Relaxed structures from a DFT study of the gas-phase protolysis BCl3 + N2H4 → BCl2NHNH2 + HCl

They can include metastable forms and fragments. Learned potentials proposed many of the starting structures.

A free molecule (1 B, 2 Cl, 3 H and 2 N atoms, singlet), relaxed in ωB97X-D3(BJ):
8
pbc="F F F"
N -0.491 0.666 1.165
H 0.421 1.011 1.447
H -0.945 1.411 0.647
N -0.308 -0.437 0.302
H -0.757 -1.273 0.645
B 0.396 -0.449 -0.895
Cl 0.504 -1.943 -1.823
Cl 1.179 1.013 -1.488

The reactants' complex (1 B, 3 Cl, 4 H and 2 N atoms, singlet), relaxed in ωB97X-D3(BJ):
10
pbc="F F F"
Cl -0.057 -0.795 2.055
B 0.729 -0.688 0.406
Cl 2.119 0.499 0.344
Cl 1.127 -2.315 -0.318
N -0.401 -0.086 -0.576
H -0.023 -0.049 -1.523
H -1.185 -0.739 -0.609
N -0.932 1.217 -0.266
H -0.112 1.82 -0.208
H -1.265 1.137 0.695
